Relaxed structures from a DFT study of Mn substituting for Ni at the (110) twin boundary in MnP-type NiSi

They can include metastable forms and reference structures, such as a clean host or a free molecule. Learned potentials proposed many of the starting structures, and made any amorphous part.

A slab (MnNi71Si72, net moment 1.6 μB), relaxed in r2SCAN with the first 24 atoms held:
144
Lattice="5.5689 6.1081 0 -5.5689 6.1081 0 0 0 37.12" pbc="T T F"
Si -1.821 2.359 17.306
Si -1.821 8.467 17.306
Ni 0.339 1.717 17.931
Ni -2.386 4.613 17.909
Ni 3.183 4.613 17.909
Ni 0.339 7.825 17.931
Si 1.032 3.9 18.268
Si 1.032 10.008 18.268
Si -3.737 6.305 18.835
Si 1.832 6.305 18.835
Ni -0.304 5.476 19.248
Ni -3.089 8.527 19.225
Ni 2.48 8.527 19.225
Ni -0.304 11.584 19.248
Si -0.96 3.261 19.644
Si -0.96 9.369 19.644
Si -1.754 6.962 20.218
Si 3.815 6.962 20.218
Ni -2.452 4.786 20.535
Ni 3.117 4.786 20.535
Ni 0.395 1.574 20.56
Ni 0.395 7.682 20.56
Si -4.607 5.432 21.175
Si 0.962 5.431 21.175
Si -1.676 5.72 6.475
Si 3.86 5.739 6.607
Ni 0.276 0.671 6.871
Ni -2.434 3.615 6.92
Ni 0.259 6.789 6.894
Ni 3.071 3.637 6.966
Si 0.942 2.799 7.115
Si 1.018 8.886 7.065
Si -3.836 5.214 7.522
Si 1.681 5.233 7.582
Ni -3.106 7.356 8.02
Ni 2.507 7.382 7.992
Ni -0.3 10.516 8.008
Ni -0.381 4.471 8.093
Si -0.977 6.734 8.699
Si 4.661 6.765 8.713
Si -1.863 2.985 8.983
Si -1.835 9.051 8.964
Mn 3.182 5.22 9.433
Ni 0.37 2.344 9.495
Ni -2.474 5.251 9.484
Ni 0.369 8.398 9.462
Si 0.993 4.571 9.968
Si 0.899 10.652 9.96
Si -3.689 6.998 10.35
Si 1.896 6.972 10.312
Ni 2.479 3.113 10.925
Ni -0.341 6.234 10.869
Ni 5.258 6.267 10.904
Ni 2.435 9.241 10.91
Si -0.941 2.405 11.384
Si -0.9 8.496 11.384
Si -1.871 4.848 11.76
Si 3.717 4.856 11.758
Ni 0.342 4.103 12.239
Ni -2.43 7.107 12.32
Ni 3.125 7.095 12.305
Ni 0.353 10.212 12.257
Si -4.618 6.375 12.785
Si 0.934 6.37 12.767
Si 1.857 2.703 13.173
Si 1.859 8.803 13.174
Ni -0.331 1.978 13.669
Ni -3.114 4.96 13.703
Ni 2.45 4.959 13.695
Ni -0.326 8.087 13.677
Si -0.922 4.234 14.147
Si -0.93 10.346 14.143
Si -1.832 6.659 14.598
Si 3.73 6.658 14.591
Ni -5.218 5.935 15.042
Ni 0.354 5.937 15.038
Ni -2.428 2.81 15.075
Ni -2.429 8.918 15.076
Si 0.945 2.055 15.605
Si 0.947 8.165 15.611
Si -3.676 4.532 15.966
Si 1.893 4.534 15.963
Ni -0.317 3.789 16.378
Ni -0.318 9.898 16.377
Ni -3.122 6.758 16.515
Ni 2.448 6.759 16.516
Si -0.885 6.075 16.999
Si 4.682 6.076 17.001
Si 1.898 3.034 21.468
Si 1.897 9.143 21.467
Ni -0.342 3.723 21.957
Ni -0.342 9.832 21.956
Ni -3.105 6.86 22.112
Ni 2.463 6.86 22.112
Si -0.892 1.494 22.507
Si -0.891 7.603 22.507
Si -1.838 5.129 22.864
Si 3.731 5.129 22.864
Ni -2.436 2.901 23.431
Ni -5.216 5.883 23.408
Ni 0.353 5.883 23.407
Ni -2.436 9.009 23.431
Si 0.954 3.628 23.864
Si 0.953 9.736 23.864
Si -3.719 7.315 24.341
Si 1.85 7.315 24.341
Ni -0.333 1.936 24.758
Ni -3.113 5.061 24.792
Ni 2.456 5.062 24.791
Ni -0.333 8.044 24.758
Si -0.926 5.799 25.323
Si 4.642 5.799 25.323
Si -1.86 3.34 25.685
Si -1.86 9.448 25.685
Ni 0.35 4.076 26.117
Ni 0.35 10.184 26.117
Ni -2.436 7.199 26.231
Ni 3.133 7.199 26.232
Si 0.908 1.816 26.721
Si 0.909 7.925 26.721
Si -3.727 5.487 27.082
Si 1.842 5.487 27.081
Ni 2.439 3.238 27.599
Ni -0.316 6.191 27.611
Ni 5.253 6.191 27.612
Ni 2.44 9.346 27.6
Si -0.971 3.975 27.994
Si -0.971 10.083 27.993
Si -1.796 7.628 28.52
Si 3.774 7.628 28.521
Ni 0.311 2.349 28.911
Ni -2.43 5.445 28.912
Ni 3.139 5.446 28.911
Ni 0.311 8.457 28.91
Si -4.501 6.296 29.512
Si 1.067 6.296 29.511
Si 1.751 3.905 29.875
Si 1.75 10.013 29.875
Ni -0.296 4.685 30.009
Ni -0.298 10.794 30.007
Ni -3.199 7.905 30.161
Ni 2.37 7.905 30.16
Si -1.511 3.046 30.622
Si -1.51 9.153 30.622

A slab (MnNi71Si72, net moment 2 μB), relaxed in r2SCAN with the first 24 atoms held:
144
Lattice="5.5689 6.1081 0 -5.5689 6.1081 0 0 0 37.12" pbc="T T F"
Si -1.821 2.359 17.306
Si -1.821 8.467 17.306
Ni 0.339 1.717 17.931
Ni -2.386 4.613 17.909
Ni 3.183 4.613 17.909
Ni 0.339 7.825 17.931
Si 1.032 3.9 18.268
Si 1.032 10.008 18.268
Si -3.737 6.305 18.835
Si 1.832 6.305 18.835
Ni -0.304 5.476 19.248
Ni -3.089 8.527 19.225
Ni 2.48 8.527 19.225
Ni -0.304 11.584 19.248
Si -0.96 3.261 19.644
Si -0.96 9.369 19.644
Si -1.754 6.962 20.218
Si 3.815 6.962 20.218
Ni -2.452 4.786 20.535
Ni 3.117 4.786 20.535
Ni 0.395 1.574 20.56
Ni 0.395 7.682 20.56
Si -4.607 5.432 21.175
Si 0.962 5.431 21.175
Si -1.707 5.714 6.498
Si 3.905 5.753 6.5
Ni 0.27 0.697 6.932
Ni 3.131 3.648 6.917
Ni 0.242 6.765 6.871
Si 1.026 2.792 7.009
Ni -2.491 3.62 6.954
Si 0.948 8.889 7.092
Si -3.868 5.22 7.546
Si 1.714 5.221 7.51
Ni -0.337 4.454 8.044
Ni -3.054 7.346 7.97
Ni 2.428 7.356 8.022
Ni -0.36 10.559 8.083
Si -0.955 6.727 8.697
Si 4.563 6.743 8.711
Si -1.862 2.965 8.983
Si -1.885 9.072 8.975
Mn 0.403 2.329 9.379
Ni -2.448 5.235 9.477
Ni 3.098 5.244 9.471
Ni 0.344 8.415 9.475
Si 0.933 4.58 9.979
Si 0.939 10.645 9.972
Si -3.657 6.996 10.335
Si 1.879 7.002 10.339
Ni 2.466 3.156 10.933
Ni 5.258 6.241 10.876
Ni -0.341 6.261 10.889
Ni 2.434 9.238 10.929
Si -0.931 2.383 11.348
Si -0.934 8.523 11.387
Si -1.861 4.842 11.765
Si 3.726 4.859 11.766
Ni 0.343 4.092 12.229
Ni -2.43 7.094 12.325
Ni 3.126 7.103 12.318
Ni 0.357 10.228 12.256
Si -4.617 6.376 12.777
Si 0.94 6.365 12.777
Si 1.855 2.696 13.171
Si 1.852 8.809 13.182
Ni -0.331 1.975 13.662
Ni -3.112 4.958 13.705
Ni 2.454 4.957 13.693
Ni -0.33 8.081 13.665
Si -0.917 4.228 14.143
Si -0.924 10.34 14.153
Si -1.831 6.654 14.601
Si 3.734 6.657 14.593
Ni -5.214 5.934 15.039
Ni 0.355 5.934 15.04
Ni -2.43 2.809 15.075
Ni -2.431 8.916 15.073
Si 0.94 2.054 15.605
Si 0.942 8.162 15.609
Si -3.677 4.53 15.967
Si 1.894 4.531 15.963
Ni -0.317 3.789 16.378
Ni -0.319 9.898 16.382
Ni -3.122 6.759 16.514
Ni 2.449 6.758 16.514
Si -0.886 6.075 17
Si 4.683 6.076 16.999
Si 1.897 3.034 21.468
Si 1.897 9.143 21.468
Ni -0.342 3.724 21.957
Ni -0.342 9.832 21.957
Ni -3.105 6.86 22.112
Ni 2.463 6.86 22.112
Si -0.892 1.495 22.507
Si -0.891 7.603 22.506
Si -1.838 5.129 22.864
Si 3.731 5.129 22.864
Ni -2.435 2.901 23.431
Ni -5.216 5.883 23.408
Ni 0.353 5.883 23.407
Ni -2.435 9.01 23.431
Si 0.954 3.628 23.864
Si 0.954 9.736 23.864
Si -3.719 7.315 24.341
Si 1.851 7.315 24.341
Ni -0.333 1.936 24.758
Ni -3.113 5.062 24.791
Ni 2.456 5.062 24.791
Ni -0.332 8.044 24.758
Si -0.927 5.799 25.323
Si 4.643 5.799 25.324
Si -1.86 3.34 25.685
Si -1.859 9.448 25.685
Ni 0.35 4.076 26.116
Ni 0.35 10.185 26.117
Ni -2.436 7.199 26.231
Ni 3.133 7.199 26.232
Si 0.909 1.817 26.721
Si 0.908 7.925 26.721
Si -3.726 5.487 27.082
Si 1.841 5.487 27.081
Ni 2.44 3.239 27.599
Ni -0.317 6.191 27.611
Ni 5.253 6.191 27.612
Ni 2.439 9.347 27.6
Si -0.971 3.976 27.994
Si -0.971 10.084 27.993
Si -1.796 7.628 28.519
Si 3.775 7.629 28.521
Ni 0.312 2.349 28.91
Ni -2.43 5.445 28.913
Ni 3.139 5.447 28.91
Ni 0.31 8.457 28.911
Si -4.502 6.297 29.513
Si 1.067 6.297 29.511
Si 1.752 3.906 29.874
Si 1.748 10.014 29.874
Ni -0.295 4.685 30.008
Ni -0.299 10.796 30.008
Ni -3.198 7.906 30.161
Ni 2.369 7.906 30.159
Si -1.515 3.05 30.623
Si -1.508 9.152 30.622

A slab (MnNi71Si72, net moment 2.6 μB), relaxed in r2SCAN with the first 24 atoms held:
144
Lattice="5.5689 6.1081 0 -5.5689 6.1081 0 0 0 37.12" pbc="T T F"
Si -1.821 2.359 17.306
Si -1.821 8.467 17.306
Ni 0.339 1.717 17.931
Ni -2.386 4.613 17.909
Ni 3.183 4.613 17.909
Ni 0.339 7.825 17.931
Si 1.032 3.9 18.268
Si 1.032 10.008 18.268
Si -3.737 6.305 18.835
Si 1.832 6.305 18.835
Ni -0.304 5.476 19.248
Ni -3.089 8.527 19.225
Ni 2.48 8.527 19.225
Ni -0.304 11.584 19.248
Si -0.96 3.261 19.644
Si -0.96 9.369 19.644
Si -1.754 6.962 20.218
Si 3.815 6.962 20.218
Ni -2.452 4.786 20.535
Ni 3.117 4.786 20.535
Ni 0.395 1.574 20.56
Ni 0.395 7.682 20.56
Si -4.607 5.432 21.175
Si 0.962 5.431 21.175
Si -1.688 5.681 6.518
Si 3.82 5.722 6.501
Ni 0.205 0.645 6.824
Ni -2.443 3.573 6.928
Ni 0.228 6.801 6.909
Ni 3.03 3.65 6.958
Si 0.863 2.804 7.055
Si 0.983 8.895 7.092
Si -3.875 5.176 7.452
Si 1.668 5.245 7.56
Mn -3.088 7.375 7.866
Ni 2.464 7.362 8.035
Ni -0.362 10.557 8.042
Ni -0.374 4.457 8.088
Si -0.968 6.731 8.739
Si 4.616 6.747 8.674
Si -1.867 2.97 8.995
Si -1.829 9.088 8.973
Ni 0.361 2.308 9.461
Ni -2.492 5.24 9.461
Ni 3.112 5.257 9.464
Ni 0.382 8.415 9.472
Si 0.931 4.544 9.981
Si 0.913 10.649 9.958
Si -3.696 6.985 10.352
Si 1.893 6.996 10.352
Ni 2.455 3.126 10.897
Ni -0.326 6.246 10.897
Ni 5.227 6.245 10.869
Ni 2.444 9.255 10.92
Si -0.93 2.4 11.379
Si -0.922 8.507 11.377
Si -1.862 4.849 11.764
Si 3.705 4.844 11.756
Ni 0.348 4.105 12.252
Ni -2.436 7.098 12.319
Ni 3.136 7.099 12.324
Ni 0.344 10.217 12.253
Si -4.627 6.374 12.764
Si 0.951 6.372 12.783
Si 1.859 2.7 13.169
Si 1.855 8.81 13.175
Ni -0.327 1.976 13.665
Ni -3.119 4.959 13.7
Ni 2.455 4.955 13.701
Ni -0.329 8.083 13.667
Si -0.925 10.342 14.149
Si -0.926 4.234 14.15
Si -1.836 6.657 14.598
Si 3.735 6.658 14.598
Ni -5.215 5.937 15.035
Ni 0.353 5.936 15.04
Ni -2.431 2.811 15.075
Ni -2.431 8.92 15.073
Si 0.942 2.057 15.608
Si 0.942 8.164 15.609
Si -3.677 4.533 15.966
Si 1.892 4.532 15.967
Ni -0.319 3.792 16.379
Ni -0.319 9.899 16.378
Ni -3.122 6.76 16.514
Ni 2.448 6.76 16.515
Si -0.887 6.077 17.001
Si 4.684 6.076 16.999
Si 1.897 3.034 21.468
Si 1.897 9.143 21.468
Ni -0.342 3.724 21.956
Ni -0.342 9.832 21.956
Ni -3.106 6.86 22.112
Ni 2.463 6.86 22.112
Si -0.892 1.495 22.507
Si -0.891 7.603 22.507
Si -1.838 5.13 22.864
Si 3.731 5.13 22.864
Ni -2.436 2.902 23.431
Ni -5.216 5.883 23.407
Ni 0.353 5.883 23.407
Ni -2.435 9.01 23.431
Si 0.954 3.628 23.863
Si 0.954 9.736 23.864
Si -3.719 7.315 24.341
Si 1.851 7.315 24.341
Ni -0.333 1.936 24.758
Ni -3.113 5.062 24.791
Ni 2.456 5.062 24.791
Ni -0.333 8.044 24.758
Si -0.927 5.798 25.323
Si 4.643 5.799 25.324
Si -1.86 3.339 25.685
Si -1.86 9.448 25.685
Ni 0.35 4.076 26.116
Ni 0.35 10.184 26.117
Ni -2.436 7.199 26.231
Ni 3.133 7.199 26.232
Si 0.909 1.817 26.721
Si 0.908 7.925 26.721
Si -3.726 5.487 27.082
Si 1.841 5.487 27.08
Ni 2.44 3.238 27.599
Ni -0.317 6.19 27.611
Ni 5.253 6.191 27.612
Ni 2.439 9.346 27.6
Si -0.97 3.975 27.993
Si -0.971 10.084 27.994
Si -1.796 7.627 28.519
Si 3.775 7.629 28.521
Ni 0.312 2.349 28.911
Ni -2.43 5.444 28.913
Ni 3.139 5.447 28.909
Ni 0.31 8.457 28.91
Si -4.501 6.297 29.513
Si 1.067 6.296 29.511
Si 1.753 3.906 29.874
Si 1.747 10.014 29.874
Ni -0.295 4.684 30.007
Ni -0.299 10.796 30.008
Ni -3.198 7.906 30.16
Ni 2.369 7.906 30.159
Si -1.515 3.05 30.623
Si -1.508 9.151 30.622

A slab (MnNi71Si72, net moment 2.1 μB), relaxed in r2SCAN with the first 24 atoms held:
144
Lattice="5.5689 6.1081 0 -5.5689 6.1081 0 0 0 37.12" pbc="T T F"
Si -1.821 2.359 17.306
Si -1.821 8.467 17.306
Ni 0.339 1.717 17.931
Ni -2.386 4.613 17.909
Ni 3.183 4.613 17.909
Ni 0.339 7.825 17.931
Si 1.032 3.9 18.268
Si 1.032 10.008 18.268
Si -3.737 6.305 18.835
Si 1.832 6.305 18.835
Ni -0.304 5.476 19.248
Ni -3.089 8.527 19.225
Ni 2.48 8.527 19.225
Ni -0.304 11.584 19.248
Si -0.96 3.261 19.644
Si -0.96 9.369 19.644
Si -1.754 6.962 20.218
Si 3.815 6.962 20.218
Ni -2.452 4.786 20.535
Ni 3.117 4.786 20.535
Ni 0.395 1.574 20.56
Ni 0.395 7.682 20.56
Si -4.607 5.432 21.175
Si 0.962 5.431 21.175
Si -1.648 5.714 6.477
Si 3.832 5.812 6.474
Ni 0.269 0.678 6.875
Ni -2.389 3.612 6.923
Ni 3.073 3.656 6.912
Ni 0.273 6.799 6.898
Si 0.94 2.802 7.085
Si 1.042 8.911 7.083
Si -3.806 5.223 7.511
Si 1.703 5.224 7.558
Ni -3.096 7.371 8.009
Ni 2.477 7.365 8.003
Mn -0.363 10.565 8.003
Ni -0.346 4.472 8.109
Si -0.975 6.759 8.691
Si 4.586 6.774 8.675
Si -1.862 2.983 8.991
Si -1.903 9.097 8.984
Ni 0.362 2.315 9.472
Ni -2.423 5.257 9.501
Ni 3.096 5.274 9.496
Ni 0.338 8.422 9.463
Si 0.979 10.644 9.943
Si 0.939 4.554 9.994
Si -3.673 7.001 10.332
Si 1.872 7.014 10.342
Ni 5.247 6.225 10.833
Ni 2.439 3.132 10.935
Ni -0.339 6.262 10.876
Ni 2.458 9.244 10.928
Si -0.917 2.386 11.385
Si -0.934 8.514 11.383
Si 3.717 4.849 11.76
Si -1.849 4.851 11.774
Ni 0.353 10.218 12.247
Ni 0.349 4.105 12.258
Ni -2.441 7.1 12.323
Ni 3.134 7.096 12.313
Si -4.637 6.369 12.756
Si 0.942 6.371 12.774
Si 1.851 2.696 13.185
Si 1.855 8.806 13.175
Ni -0.329 1.975 13.671
Ni -3.117 4.963 13.696
Ni 2.456 4.959 13.698
Ni -0.33 8.084 13.667
Si -0.921 10.342 14.148
Si -0.925 4.234 14.154
Si -1.834 6.657 14.598
Si 3.734 6.658 14.596
Ni -5.215 5.937 15.034
Ni 0.354 5.936 15.041
Ni -2.431 2.811 15.075
Ni -2.428 8.919 15.074
Si 0.943 2.056 15.611
Si 0.943 8.165 15.608
Si -3.678 4.534 15.964
Si 1.893 4.533 15.966
Ni -0.318 3.791 16.381
Ni -0.319 9.899 16.379
Ni -3.122 6.759 16.514
Ni 2.448 6.759 16.513
Si -0.887 6.076 17.001
Si 4.683 6.075 16.998
Si 1.897 3.035 21.468
Si 1.897 9.143 21.468
Ni -0.342 3.724 21.957
Ni -0.342 9.832 21.956
Ni -3.105 6.861 22.112
Ni 2.463 6.86 22.112
Si -0.892 1.495 22.507
Si -0.892 7.603 22.507
Si -1.838 5.13 22.864
Si 3.731 5.13 22.864
Ni -2.435 2.902 23.431
Ni -5.216 5.883 23.407
Ni 0.353 5.883 23.407
Ni -2.435 9.01 23.431
Si 0.954 3.628 23.864
Si 0.954 9.736 23.863
Si -3.718 7.316 24.341
Si 1.85 7.316 24.341
Ni -0.333 1.936 24.758
Ni -3.113 5.062 24.791
Ni 2.456 5.063 24.791
Ni -0.333 8.044 24.758
Si -0.926 5.8 25.323
Si 4.642 5.8 25.323
Si -1.86 3.34 25.685
Si -1.86 9.449 25.685
Ni 0.35 4.077 26.116
Ni 0.35 10.185 26.116
Ni -2.436 7.2 26.231
Ni 3.133 7.2 26.231
Si 0.909 1.817 26.721
Si 0.909 7.926 26.721
Si -3.727 5.487 27.081
Si 1.842 5.488 27.081
Ni 2.439 3.239 27.599
Ni -0.316 6.192 27.611
Ni 5.253 6.192 27.611
Ni 2.44 9.347 27.599
Si -0.97 3.976 27.994
Si -0.971 10.084 27.992
Si -1.796 7.629 28.52
Si 3.774 7.628 28.52
Ni 0.311 2.35 28.911
Ni -2.429 5.446 28.912
Ni 3.139 5.446 28.91
Ni 0.311 8.458 28.91
Si -4.501 6.297 29.511
Si 1.067 6.297 29.512
Si 1.751 3.906 29.875
Si 1.75 10.015 29.875
Ni -0.296 4.686 30.008
Ni -0.298 10.795 30.006
Ni -3.199 7.906 30.16
Ni 2.37 7.906 30.159
Si -1.51 3.046 30.622
Si -1.509 9.154 30.621

A slab (MnNi71Si72, net moment 3.5 μB), relaxed in r2SCAN with the first 24 atoms held:
144
Lattice="5.5689 6.1081 0 -5.5689 6.1081 0 0 0 37.12" pbc="T T F"
Si -1.821 2.359 17.306
Si -1.821 8.467 17.306
Ni 0.339 1.717 17.931
Ni -2.386 4.613 17.909
Ni 3.183 4.613 17.909
Ni 0.339 7.825 17.931
Si 1.032 3.9 18.268
Si 1.032 10.008 18.268
Si -3.737 6.305 18.835
Si 1.832 6.305 18.835
Ni -0.304 5.476 19.248
Ni -3.089 8.527 19.225
Ni 2.48 8.527 19.225
Ni -0.304 11.584 19.248
Si -0.96 3.261 19.644
Si -0.96 9.369 19.644
Si -1.754 6.962 20.218
Si 3.815 6.962 20.218
Ni -2.452 4.786 20.535
Ni 3.117 4.786 20.535
Ni 0.395 1.574 20.56
Ni 0.395 7.682 20.56
Si -4.607 5.432 21.175
Si 0.962 5.431 21.175
Si -1.679 5.713 6.49
Si 3.89 5.713 6.491
Ni 0.267 0.663 6.888
Ni -2.466 3.625 6.942
Ni 3.102 3.625 6.942
Ni 0.267 6.772 6.888
Si 0.972 2.781 7.088
Si 0.972 8.889 7.088
Si -3.855 5.216 7.542
Si 1.714 5.216 7.542
Ni -3.097 7.353 8.02
Ni 2.472 7.353 8.02
Ni -0.347 4.446 8.071
Ni -0.347 10.554 8.07
Si -0.967 6.737 8.691
Si 4.603 6.737 8.691
Si -1.86 2.966 8.977
Si -1.86 9.074 8.977
Ni 0.361 2.298 9.463
Ni -2.452 5.241 9.475
Ni 3.117 5.241 9.475
Ni 0.361 8.406 9.463
Si 0.935 4.533 9.973
Si 0.935 10.642 9.973
Si -3.68 6.991 10.335
Si 1.888 6.991 10.335
Ni 2.45 3.127 10.918
Ni -0.332 6.239 10.872
Ni 5.237 6.239 10.872
Ni 2.45 9.235 10.917
Si -0.926 2.392 11.378
Si -0.926 8.5 11.378
Si -1.857 4.842 11.763
Si 3.712 4.842 11.762
Ni 0.348 4.102 12.25
Ni -2.438 7.093 12.316
Ni 3.131 7.093 12.316
Ni 0.348 10.21 12.25
Si -4.627 6.368 12.77
Si 0.942 6.368 12.77
Si 1.857 2.695 13.176
Si 1.857 8.804 13.176
Ni -0.329 1.972 13.664
Ni -3.115 4.957 13.698
Ni 2.454 4.956 13.697
Ni -0.329 8.081 13.664
Si -0.923 4.231 14.151
Si -0.923 10.339 14.15
Si -1.835 6.656 14.596
Si 3.734 6.656 14.596
Ni -5.215 5.935 15.037
Ni 0.354 5.935 15.036
Ni -2.43 2.81 15.074
Ni -2.43 8.918 15.074
Si 0.942 2.055 15.607
Si 0.942 8.163 15.608
Si -3.677 4.532 15.966
Si 1.892 4.532 15.966
Ni -0.319 3.79 16.379
Ni -0.319 9.899 16.379
Ni -3.121 6.759 16.513
Ni 2.447 6.759 16.514
Si -0.886 6.076 16.999
Si 4.683 6.076 17
Si 1.893 3.037 21.461
Si 1.9 9.142 21.469
Ni -0.346 3.725 21.952
Ni -0.339 9.831 21.954
Ni -3.105 6.859 22.111
Ni 2.466 6.859 22.118
Si -0.889 1.496 22.511
Si -0.889 7.601 22.504
Si -1.837 5.13 22.866
Si 3.736 5.129 22.861
Ni -2.432 2.902 23.436
Ni -5.216 5.883 23.416
Ni 0.356 5.887 23.409
Ni -2.434 9.012 23.413
Si 0.95 3.625 23.854
Si 0.963 9.736 23.858
Si -3.716 7.322 24.34
Si 1.863 7.316 24.356
Ni -0.337 1.936 24.764
Ni -3.111 5.065 24.793
Ni 2.452 5.064 24.781
Ni -0.324 8.046 24.753
Si -0.94 5.802 25.314
Si 4.641 5.807 25.334
Si -1.847 9.456 25.648
Si -1.869 3.336 25.708
Ni 0.331 4.071 26.104
Ni 0.37 10.2 26.106
Ni -2.436 7.212 26.23
Ni 3.133 7.196 26.271
Si 0.928 1.816 26.71
Si 0.898 7.948 26.73
Si 1.774 5.509 27.036
Si -3.673 5.472 27.109
Ni 2.439 3.262 27.549
Ni -0.374 6.225 27.599
Ni 5.291 6.193 27.612
Ni 2.458 9.341 27.64
Si -0.917 3.983 28.042
Si -0.99 10.078 27.953
Si -1.904 7.627 28.586
Si 3.865 7.68 28.553
Ni 3.135 5.533 28.778
Ni 0.437 2.349 28.918
Ni 0.246 8.438 28.917
Ni -2.412 5.389 29.018
Si -4.516 6.251 29.493
Si 1.039 6.265 29.466
Si 1.978 3.904 29.835
Si 1.635 9.986 29.898
Ni -0.417 10.811 29.966
Ni -0.15 4.556 30.084
Ni 2.344 7.893 30.096
Si -1.657 3.164 30.646
Mn -3.245 7.752 30.689
Si -1.306 8.99 30.715

A slab (MnNi71Si72, net moment 3.2 μB), relaxed in r2SCAN with the first 24 atoms held:
144
Lattice="5.5689 6.1081 0 -5.5689 6.1081 0 0 0 37.12" pbc="T T F"
Si -1.821 2.359 17.306
Si -1.821 8.467 17.306
Ni 0.339 1.717 17.931
Ni -2.386 4.613 17.909
Ni 3.183 4.613 17.909
Ni 0.339 7.825 17.931
Si 1.032 3.9 18.268
Si 1.032 10.008 18.268
Si -3.737 6.305 18.835
Si 1.832 6.305 18.835
Ni -0.304 5.476 19.248
Ni -3.089 8.527 19.225
Ni 2.48 8.527 19.225
Ni -0.304 11.584 19.248
Si -0.96 3.261 19.644
Si -0.96 9.369 19.644
Si -1.754 6.962 20.218
Si 3.815 6.962 20.218
Ni -2.452 4.786 20.535
Ni 3.117 4.786 20.535
Ni 0.395 1.574 20.56
Ni 0.395 7.682 20.56
Si -4.607 5.432 21.175
Si 0.962 5.431 21.175
Si -1.678 5.715 6.491
Si 3.891 5.715 6.491
Ni 0.267 0.665 6.888
Ni -2.466 3.627 6.942
Ni 3.103 3.627 6.942
Ni 0.268 6.773 6.888
Si 0.972 2.783 7.088
Si 0.972 8.891 7.089
Si -3.854 5.218 7.542
Si 1.715 5.218 7.542
Ni -3.097 7.355 8.02
Ni 2.472 7.355 8.02
Ni -0.347 4.448 8.071
Ni -0.347 10.556 8.071
Si -0.966 6.739 8.691
Si 4.603 6.739 8.691
Si -1.859 2.968 8.978
Si -1.859 9.076 8.978
Ni 0.361 2.3 9.463
Ni -2.452 5.243 9.476
Ni 3.117 5.243 9.476
Ni 0.361 8.408 9.464
Si 0.935 4.535 9.973
Si 0.935 10.643 9.973
Si -3.68 6.992 10.336
Si 1.889 6.992 10.336
Ni 2.45 3.129 10.918
Ni -0.332 6.24 10.872
Ni 5.237 6.24 10.872
Ni 2.45 9.237 10.918
Si -0.926 2.394 11.378
Si -0.926 8.502 11.379
Si -1.857 4.843 11.763
Si 3.712 4.843 11.763
Ni 0.348 10.211 12.25
Ni 0.348 4.104 12.251
Ni -2.438 7.094 12.316
Ni 3.131 7.094 12.316
Si -4.627 6.369 12.77
Si 0.942 6.369 12.77
Si 1.857 2.696 13.176
Si 1.857 8.805 13.176
Ni -0.329 1.974 13.664
Ni -3.115 4.957 13.698
Ni 2.454 4.958 13.698
Ni -0.329 8.082 13.664
Si -0.923 4.232 14.151
Si -0.923 10.34 14.15
Si -1.835 6.657 14.597
Si 3.734 6.657 14.596
Ni -5.215 5.936 15.037
Ni 0.354 5.936 15.037
Ni -2.43 2.81 15.074
Ni -2.43 8.919 15.074
Si 0.942 2.056 15.608
Si 0.942 8.164 15.608
Si -3.677 4.532 15.966
Si 1.892 4.532 15.966
Ni -0.319 3.791 16.38
Ni -0.319 9.899 16.379
Ni -3.121 6.759 16.513
Ni 2.448 6.759 16.512
Si -0.886 6.076 17
Si 4.683 6.076 16.999
Si 1.901 3.034 21.474
Si 1.891 9.146 21.459
Ni -0.335 3.721 21.967
Ni -0.348 9.835 21.953
Ni -3.103 6.861 22.115
Ni 2.462 6.861 22.103
Si -0.889 1.489 22.502
Si -0.894 7.605 22.511
Si -1.838 5.127 22.866
Si 3.721 5.129 22.871
Ni -2.433 2.899 23.411
Ni -5.209 5.886 23.406
Ni 0.347 5.88 23.414
Ni -2.432 9.013 23.441
Si 0.969 3.632 23.878
Si 0.951 9.73 23.853
Si 1.841 7.316 24.326
Si -3.687 7.307 24.361
Ni -0.313 1.936 24.746
Ni -3.112 5.052 24.793
Ni 2.453 5.064 24.814
Ni -0.349 8.046 24.759
Si 4.616 5.791 25.283
Si -0.913 5.815 25.353
Si -1.815 3.351 25.631
Si -1.873 9.445 25.733
Ni 0.387 4.113 26.145
Ni 0.321 10.182 26.093
Ni 3.116 7.198 26.206
Ni -2.421 7.197 26.296
Si 0.937 1.868 26.712
Si 0.917 7.918 26.684
Si -3.824 5.537 27.024
Si 1.913 5.482 27.222
Ni 5.187 6.26 27.52
Ni 2.419 9.418 27.465
Ni 2.487 3.25 27.691
Ni -0.267 6.197 27.652
Si -1.015 3.995 27.963
Si -0.853 10.101 28.082
Si 3.671 7.706 28.436
Si -1.691 7.683 28.586
Ni -2.482 5.553 28.765
Ni 0.223 2.312 28.889
Ni 0.46 8.411 28.884
Mn 3.304 5.44 29.325
Si -4.655 6.174 29.478
Si 1.007 6.246 29.643
Si -3.503 3.861 29.829
Si 1.547 3.822 29.94
Ni -0.51 4.677 30.014
Ni -3.289 7.806 30.065
Ni -0.066 10.459 30.222
Ni 2.432 7.799 30.254
Si -1.297 2.764 30.726
Si -1.805 9.284 30.661
